Relaxed structures from a DFT study of Al(CH3)3 adsorbed on Mo(110) precovered with 3.6 CH3 per nm²

They can include metastable forms and reference structures, such as a clean host or a free molecule. Learned potentials proposed many of the starting structures, and made any amorphous part.

A slab (AlC7H21Mo64), relaxed in rev-vdW-DF2 with the first 32 atoms held:
93
Lattice="10.9074 0 0 -3.6358 10.2836 0 0 0 27.5" pbc="T T F"
Mo 0 0 6
Mo 2.727 0 6
Mo 5.454 0 6
Mo 8.181 0 6
Mo -0.909 2.571 6
Mo 1.818 2.571 6
Mo 4.545 2.571 6
Mo 7.272 2.571 6
Mo -1.818 5.142 6
Mo 0.909 5.142 6
Mo 3.636 5.142 6
Mo 6.363 5.142 6
Mo -2.727 7.713 6
Mo 0 7.713 6
Mo 2.727 7.713 6
Mo 5.454 7.713 6
Mo 0.909 1.285 8.226
Mo 3.636 1.285 8.226
Mo 6.363 1.285 8.226
Mo 9.089 1.285 8.226
Mo 0 3.856 8.226
Mo 2.727 3.856 8.226
Mo 5.454 3.856 8.226
Mo 8.181 3.856 8.226
Mo -0.909 6.427 8.226
Mo 1.818 6.427 8.226
Mo 4.545 6.427 8.226
Mo 7.272 6.427 8.226
Mo -1.818 8.998 8.226
Mo 0.909 8.998 8.226
Mo 3.636 8.998 8.226
Mo 6.363 8.998 8.226
Mo 1.819 2.593 10.446
Mo 6.365 5.147 10.441
Mo 0.001 0.003 10.457
Mo -0.9 2.57 10.462
Mo 4.546 2.577 10.454
Mo 7.276 2.569 10.471
Mo -1.813 5.132 10.462
Mo 3.626 5.136 10.467
Mo 0.9 5.153 10.47
Mo -2.723 7.716 10.481
Mo 0.021 7.702 10.482
Mo 2.724 7.712 10.491
Mo 5.447 7.719 10.459
Mo -0.905 10.264 10.457
Mo 1.816 10.282 10.457
Mo 4.554 10.256 10.456
Mo 0.915 1.23 12.598
Mo 3.682 1.341 12.587
Mo 6.418 1.259 12.578
Mo 9.066 1.334 12.636
Mo -0.005 3.765 12.633
Mo 2.684 3.837 12.609
Mo 5.45 3.836 12.638
Mo 8.133 3.863 12.621
Mo 7.289 6.384 12.569
Mo 4.62 6.458 12.604
Mo -1.806 8.99 12.606
Mo 3.645 9.035 12.627
Mo -0.953 6.413 12.686
Mo 1.834 6.385 12.688
Mo 6.365 9.025 12.679
Mo 0.926 9.059 12.694
C 3.908 2.998 14.363
C 9.348 3.019 14.369
C 4.767 8.1 14.38
C -2.844 9.947 14.409
H 2.777 5.727 14.587
H -2.005 6.019 14.641
H 0.903 0.759 14.693
H 3.896 1.931 14.727
H -0.56 3.406 14.734
H 4.898 3.403 14.733
H 4.671 7.015 14.691
H 1.049 10.096 14.695
H 9.293 1.96 14.758
Al 0.468 7.366 14.818
H 5.663 8.436 14.937
H 3.9 8.625 14.864
H 7.114 9.646 14.898
H 3.139 3.508 14.983
H 8.585 3.574 14.962
H -2.031 9.438 14.968
C 2.02 6.165 15.3
C -1.274 6.505 15.349
C 0.801 9.261 15.405
H 1.599 5.292 15.822
H -1.881 7.257 15.879
H -1.013 5.691 16.047
H 2.646 6.752 15.995
H -0.073 9.627 15.97
H 1.676 9.23 16.077

A slab (AlC7H21Mo64), relaxed in rev-vdW-DF2 with the first 32 atoms held:
93
Lattice="10.9074 0 0 -3.6358 10.2836 0 0 0 27.5" pbc="T T F"
Mo 0 0 6
Mo 2.727 0 6
Mo 5.454 0 6
Mo 8.181 0 6
Mo -0.909 2.571 6
Mo 1.818 2.571 6
Mo 4.545 2.571 6
Mo 7.272 2.571 6
Mo -1.818 5.142 6
Mo 0.909 5.142 6
Mo 3.636 5.142 6
Mo 6.363 5.142 6
Mo -2.727 7.713 6
Mo 0 7.713 6
Mo 2.727 7.713 6
Mo 5.454 7.713 6
Mo 0.909 1.285 8.226
Mo 3.636 1.285 8.226
Mo 6.363 1.285 8.226
Mo 9.089 1.285 8.226
Mo 0 3.856 8.226
Mo 2.727 3.856 8.226
Mo 5.454 3.856 8.226
Mo 8.181 3.856 8.226
Mo -0.909 6.427 8.226
Mo 1.818 6.427 8.226
Mo 4.545 6.427 8.226
Mo 7.272 6.427 8.226
Mo -1.818 8.998 8.226
Mo 0.909 8.998 8.226
Mo 3.636 8.998 8.226
Mo 6.363 8.998 8.226
Mo 7.294 2.552 10.434
Mo 0.015 7.709 10.428
Mo -0.005 0.013 10.46
Mo 2.726 0 10.466
Mo 8.182 0.003 10.473
Mo -0.9 2.563 10.5
Mo 1.809 2.571 10.458
Mo 4.543 2.569 10.463
Mo -1.804 5.132 10.47
Mo 0.914 5.147 10.481
Mo 3.639 5.137 10.458
Mo 6.361 5.144 10.473
Mo -2.723 7.715 10.463
Mo 2.731 7.7 10.491
Mo 5.458 7.717 10.451
Mo 1.816 10.277 10.452
Mo 3.648 1.322 12.603
Mo 6.324 1.253 12.618
Mo 5.513 3.842 12.574
Mo 2.81 3.883 12.618
Mo 8.197 3.89 12.632
Mo -0.913 6.411 12.628
Mo 7.269 6.409 12.613
Mo 1.765 6.473 12.629
Mo 6.371 8.926 12.607
Mo -1.833 8.957 12.562
Mo 0.94 9.012 12.641
Mo 3.644 8.982 12.59
Mo 0.959 1.224 12.677
Mo 9.023 1.296 12.678
Mo 0.067 3.84 12.689
Mo 4.567 6.394 12.71
C 4.805 0.465 14.38
C 2.957 5.498 14.354
C 8.414 5.626 14.37
C 4.912 8.285 14.369
H 1.86 0.348 14.53
H 8.049 0.895 14.696
H 2.782 4.432 14.696
H 8.396 4.557 14.734
H -1.513 6.05 14.731
H 5.862 8.817 14.692
H 1.124 9.671 14.727
H 5.801 0.839 14.751
Al -0.368 2.132 14.82
H 0.276 4.85 14.767
H 2.142 6.095 14.848
H 3.892 5.77 14.89
H 4.992 7.302 14.877
H 4.091 8.837 14.892
H 4.065 0.998 15.014
H 7.648 6.148 14.986
C 1.161 0.864 15.248
C 8.779 1.367 15.405
C 0.097 3.978 15.443
H 0.691 0.03 15.796
H 1.837 1.422 15.916
H 8.199 2.155 15.909
H 1.031 3.868 16.016
H 9.013 0.562 16.123
H -0.704 4.318 16.119

A slab (AlC7H21Mo64), relaxed in rev-vdW-DF2 with the first 32 atoms held:
93
Lattice="10.9074 0 0 -3.6358 10.2836 0 0 0 27.5" pbc="T T F"
Mo 0 0 6
Mo 2.727 0 6
Mo 5.454 0 6
Mo 8.181 0 6
Mo -0.909 2.571 6
Mo 1.818 2.571 6
Mo 4.545 2.571 6
Mo 7.272 2.571 6
Mo -1.818 5.142 6
Mo 0.909 5.142 6
Mo 3.636 5.142 6
Mo 6.363 5.142 6
Mo -2.727 7.713 6
Mo 0 7.713 6
Mo 2.727 7.713 6
Mo 5.454 7.713 6
Mo 0.909 1.285 8.226
Mo 3.636 1.285 8.226
Mo 6.363 1.285 8.226
Mo 9.089 1.285 8.226
Mo 0 3.856 8.226
Mo 2.727 3.856 8.226
Mo 5.454 3.856 8.226
Mo 8.181 3.856 8.226
Mo -0.909 6.427 8.226
Mo 1.818 6.427 8.226
Mo 4.545 6.427 8.226
Mo 7.272 6.427 8.226
Mo -1.818 8.998 8.226
Mo 0.909 8.998 8.226
Mo 3.636 8.998 8.226
Mo 6.363 8.998 8.226
Mo 10.891 0.011 10.439
Mo 3.614 5.157 10.439
Mo 5.466 0.002 10.463
Mo -0.9 2.561 10.466
Mo 1.813 2.579 10.461
Mo 4.545 2.579 10.458
Mo 7.288 2.56 10.483
Mo 6.355 5.139 10.458
Mo 9.092 5.13 10.463
Mo 0.914 5.156 10.465
Mo -2.721 7.707 10.471
Mo 0.019 7.699 10.478
Mo 2.715 7.704 10.465
Mo 5.444 7.715 10.461
Mo -0.901 10.28 10.471
Mo 4.557 10.279 10.466
Mo 0.955 1.254 12.632
Mo 3.652 1.304 12.616
Mo 6.329 1.335 12.616
Mo -0.05 3.828 12.597
Mo 2.683 3.802 12.615
Mo 5.469 3.846 12.581
Mo 8.122 3.873 12.616
Mo 7.259 6.405 12.617
Mo 4.582 6.486 12.615
Mo -1.818 8.998 12.574
Mo 6.408 8.965 12.632
Mo 3.647 9.056 12.597
Mo 9.133 1.256 12.71
Mo -0.948 6.422 12.676
Mo 1.889 6.377 12.69
Mo 0.902 9.036 12.677
C 7.469 0.344 14.364
C 2.454 2.112 14.393
C 9.438 3.128 14.364
C 6.098 7.266 14.392
H 2.826 5.708 14.626
H 1.45 1.696 14.721
H 2.434 3.189 14.73
H -0.541 3.685 14.7
H -1.951 5.995 14.661
H 5.075 6.926 14.727
H 6.154 8.351 14.72
H 3.618 9.568 14.701
H 0.969 10.123 14.658
Al 0.503 7.356 14.795
H 8.414 0.593 14.891
H 6.672 0.965 14.853
H 9.519 2.156 14.893
H 8.587 3.674 14.852
H 3.187 1.629 15.068
H 6.797 6.736 15.068
C 2.101 6.228 15.313
C -1.231 6.511 15.352
C 0.724 9.273 15.35
H -0.207 9.585 15.849
H 1.703 5.408 15.935
H 2.746 6.878 15.928
H -1.836 7.285 15.851
H -0.963 5.727 16.082
H 1.554 9.284 16.078

A slab (AlC7H21Mo64), relaxed in rev-vdW-DF2 with the first 32 atoms held:
93
Lattice="10.9074 0 0 -3.6358 10.2836 0 0 0 27.5" pbc="T T F"
Mo 0 0 6
Mo 2.727 0 6
Mo 5.454 0 6
Mo 8.181 0 6
Mo -0.909 2.571 6
Mo 1.818 2.571 6
Mo 4.545 2.571 6
Mo 7.272 2.571 6
Mo -1.818 5.142 6
Mo 0.909 5.142 6
Mo 3.636 5.142 6
Mo 6.363 5.142 6
Mo -2.727 7.713 6
Mo 0 7.713 6
Mo 2.727 7.713 6
Mo 5.454 7.713 6
Mo 0.909 1.285 8.226
Mo 3.636 1.285 8.226
Mo 6.363 1.285 8.226
Mo 9.089 1.285 8.226
Mo 0 3.856 8.226
Mo 2.727 3.856 8.226
Mo 5.454 3.856 8.226
Mo 8.181 3.856 8.226
Mo -0.909 6.427 8.226
Mo 1.818 6.427 8.226
Mo 4.545 6.427 8.226
Mo 7.272 6.427 8.226
Mo -1.818 8.998 8.226
Mo 0.909 8.998 8.226
Mo 3.636 8.998 8.226
Mo 6.363 8.998 8.226
Mo 4.56 2.579 10.441
Mo 3.617 5.142 10.448
Mo 0.001 0.016 10.456
Mo 5.459 0.008 10.475
Mo 8.19 -0.001 10.462
Mo -0.907 2.574 10.459
Mo 1.823 2.576 10.468
Mo 7.287 2.562 10.487
Mo -1.812 5.135 10.472
Mo 6.357 5.137 10.455
Mo 0.902 5.152 10.468
Mo 0.013 7.704 10.492
Mo 2.717 7.702 10.454
Mo 5.446 7.715 10.457
Mo 8.185 7.69 10.456
Mo -0.895 10.271 10.469
Mo 0.896 1.263 12.608
Mo 3.626 1.27 12.628
Mo 6.315 1.32 12.629
Mo 0.007 3.78 12.612
Mo 2.723 3.822 12.58
Mo 5.459 3.839 12.588
Mo 8.123 3.876 12.613
Mo 7.267 6.408 12.617
Mo 4.584 6.484 12.602
Mo -1.786 9.03 12.619
Mo 6.394 8.957 12.61
Mo 3.648 9.057 12.602
Mo 9.117 1.249 12.707
Mo -0.959 6.449 12.684
Mo 1.885 6.379 12.676
Mo 0.978 8.982 12.694
C 7.494 0.349 14.363
C 2.05 0.47 14.359
C 9.433 3.151 14.361
C 6.099 7.274 14.384
H 2.826 5.545 14.543
H 3.012 0.909 14.744
H -0.544 3.702 14.701
H -1.948 6.05 14.688
H 5.081 6.928 14.726
H 6.146 8.361 14.705
H 3.681 9.565 14.699
H -1.601 9.69 14.733
H 8.582 3.719 14.829
Al 0.564 7.28 14.826
H 1.17 10.005 14.784
H 8.461 0.606 14.851
H 6.711 0.947 14.896
H 1.254 0.994 14.938
H 9.492 2.192 14.912
H 6.808 6.751 15.056
C 2.101 6.027 15.259
C -1.205 6.518 15.389
C 0.997 9.131 15.458
H 1.657 5.173 15.797
H 2.763 6.593 15.938
H -1.774 7.31 15.902
H 1.928 9.035 16.039
H -0.976 5.709 16.105
H 0.186 9.458 16.129

A slab (AlC7H21Mo64), relaxed in rev-vdW-DF2 with the first 32 atoms held:
93
Lattice="10.9074 0 0 -3.6358 10.2836 0 0 0 27.5" pbc="T T F"
Mo 0 0 6
Mo 2.727 0 6
Mo 5.454 0 6
Mo 8.181 0 6
Mo -0.909 2.571 6
Mo 1.818 2.571 6
Mo 4.545 2.571 6
Mo 7.272 2.571 6
Mo -1.818 5.142 6
Mo 0.909 5.142 6
Mo 3.636 5.142 6
Mo 6.363 5.142 6
Mo -2.727 7.713 6
Mo 0 7.713 6
Mo 2.727 7.713 6
Mo 5.454 7.713 6
Mo 0.909 1.285 8.226
Mo 3.636 1.285 8.226
Mo 6.363 1.285 8.226
Mo 9.089 1.285 8.226
Mo 0 3.856 8.226
Mo 2.727 3.856 8.226
Mo 5.454 3.856 8.226
Mo 8.181 3.856 8.226
Mo -0.909 6.427 8.226
Mo 1.818 6.427 8.226
Mo 4.545 6.427 8.226
Mo 7.272 6.427 8.226
Mo -1.818 8.998 8.226
Mo 0.909 8.998 8.226
Mo 3.636 8.998 8.226
Mo 6.363 8.998 8.226
Mo 4.543 2.564 10.444
Mo -0.908 2.569 10.458
Mo 1.81 2.576 10.458
Mo 7.275 2.559 10.479
Mo -1.818 5.141 10.465
Mo 6.363 5.141 10.452
Mo 0.913 5.16 10.461
Mo 3.631 5.157 10.461
Mo -2.707 7.713 10.452
Mo 0.021 7.702 10.486
Mo 2.702 7.718 10.464
Mo 5.446 7.719 10.47
Mo -0.903 10.276 10.475
Mo 1.824 10.281 10.461
Mo 4.548 10.277 10.463
Mo 7.248 10.281 10.46
Mo 0.965 1.27 12.623
Mo 3.662 1.312 12.619
Mo 6.317 1.359 12.589
Mo -0.059 3.83 12.608
Mo 2.667 3.799 12.595
Mo 8.19 3.822 12.611
Mo 5.498 3.866 12.629
Mo 4.542 6.439 12.588
Mo 7.226 6.4 12.609
Mo -1.831 8.999 12.577
Mo 6.396 8.997 12.62
Mo 3.667 9.051 12.617
Mo 9.123 1.273 12.7
Mo -0.959 6.416 12.675
Mo 1.863 6.372 12.702
Mo 0.937 9.05 12.689
C 2.46 2.129 14.384
C 9.406 3.155 14.416
C 5.705 5.582 14.369
C 5.148 9.693 14.405
H 2.743 5.655 14.597
H 1.463 1.704 14.718
H 2.437 3.203 14.726
H -0.514 3.636 14.709
H 5.661 4.504 14.718
H -1.958 6.043 14.664
H 4.162 9.213 14.705
H 1.098 10.129 14.683
H 6.693 5.957 14.754
Al 0.48 7.384 14.804
H 9.447 2.155 14.897
H 5.935 9.054 14.886
H 8.79 0.363 14.966
H 3.207 1.644 15.045
H 8.641 3.733 14.983
H 4.948 6.111 14.987
C 2.055 6.209 15.299
C -1.256 6.555 15.376
C 0.787 9.291 15.362
H 1.63 5.405 15.924
H 2.733 6.834 15.904
H -1.872 7.333 15.854
H -0.124 9.653 15.866
H -1.004 5.771 16.111
H 1.616 9.243 16.09

A slab (AlC7H21Mo64), relaxed in rev-vdW-DF2 with the first 32 atoms held:
93
Lattice="10.9074 0 0 -3.6358 10.2836 0 0 0 27.5" pbc="T T F"
Mo 0 0 6
Mo 2.727 0 6
Mo 5.454 0 6
Mo 8.181 0 6
Mo -0.909 2.571 6
Mo 1.818 2.571 6
Mo 4.545 2.571 6
Mo 7.272 2.571 6
Mo -1.818 5.142 6
Mo 0.909 5.142 6
Mo 3.636 5.142 6
Mo 6.363 5.142 6
Mo -2.727 7.713 6
Mo 0 7.713 6
Mo 2.727 7.713 6
Mo 5.454 7.713 6
Mo 0.909 1.285 8.226
Mo 3.636 1.285 8.226
Mo 6.363 1.285 8.226
Mo 9.089 1.285 8.226
Mo 0 3.856 8.226
Mo 2.727 3.856 8.226
Mo 5.454 3.856 8.226
Mo 8.181 3.856 8.226
Mo -0.909 6.427 8.226
Mo 1.818 6.427 8.226
Mo 4.545 6.427 8.226
Mo 7.272 6.427 8.226
Mo -1.818 8.998 8.226
Mo 0.909 8.998 8.226
Mo 3.636 8.998 8.226
Mo 6.363 8.998 8.226
Mo 5.46 0.01 10.443
Mo 1.825 2.56 10.422
Mo 7.288 2.565 10.414
Mo 5.463 7.711 10.415
Mo 2.74 -0.001 10.492
Mo 8.193 0.002 10.464
Mo 4.539 2.57 10.467
Mo 10.001 2.558 10.471
Mo 0.914 5.14 10.48
Mo 3.627 5.146 10.451
Mo 6.362 5.149 10.466
Mo 9.09 5.137 10.454
Mo -2.723 7.708 10.494
Mo -0.009 7.716 10.475
Mo 2.719 7.708 10.488
Mo -3.607 10.265 10.493
Mo 5.489 3.826 12.538
Mo 0.914 1.241 12.636
Mo 3.589 1.345 12.617
Mo 6.37 1.255 12.599
Mo 9.049 1.32 12.621
Mo 0.05 3.818 12.573
Mo 2.745 3.891 12.64
Mo 8.213 3.853 12.612
Mo 4.528 6.401 12.634
Mo 7.185 6.444 12.607
Mo 3.693 8.963 12.573
Mo 6.378 9.011 12.63
Mo -0.933 6.344 12.656
Mo 1.784 6.468 12.671
Mo 0.965 9.033 12.678
Mo -1.709 8.895 12.822
C 4.897 0.6 14.287
C 8.257 5.474 14.329
C 10.229 0.486 14.356
C 3.088 5.555 14.357
H 5.866 1.025 14.69
H 8.166 4.413 14.713
H 3.054 4.477 14.71
H 4.109 5.921 14.694
H -2.681 8.779 14.691
H 1.26 9.826 14.677
H 0.312 0.852 14.753
H -1.731 5.866 14.806
H 7.407 6.019 14.826
H 6.476 9.724 14.759
H 4.1 1.117 14.88
H 9.466 1.076 14.921
H 2.387 6.077 15.034
Al 0.147 7.69 15.147
C -1.703 8.725 15.249
H -0.008 4.918 15.432
H -1.511 9.702 15.714
C 0.06 5.845 16.024
H -2.012 8.017 16.044
H 2.299 8.555 16.423
H 0.994 5.784 16.61
C 1.21 8.629 16.586
H -0.768 5.84 16.757
H 0.973 9.688 16.763
H 0.986 8.081 17.517
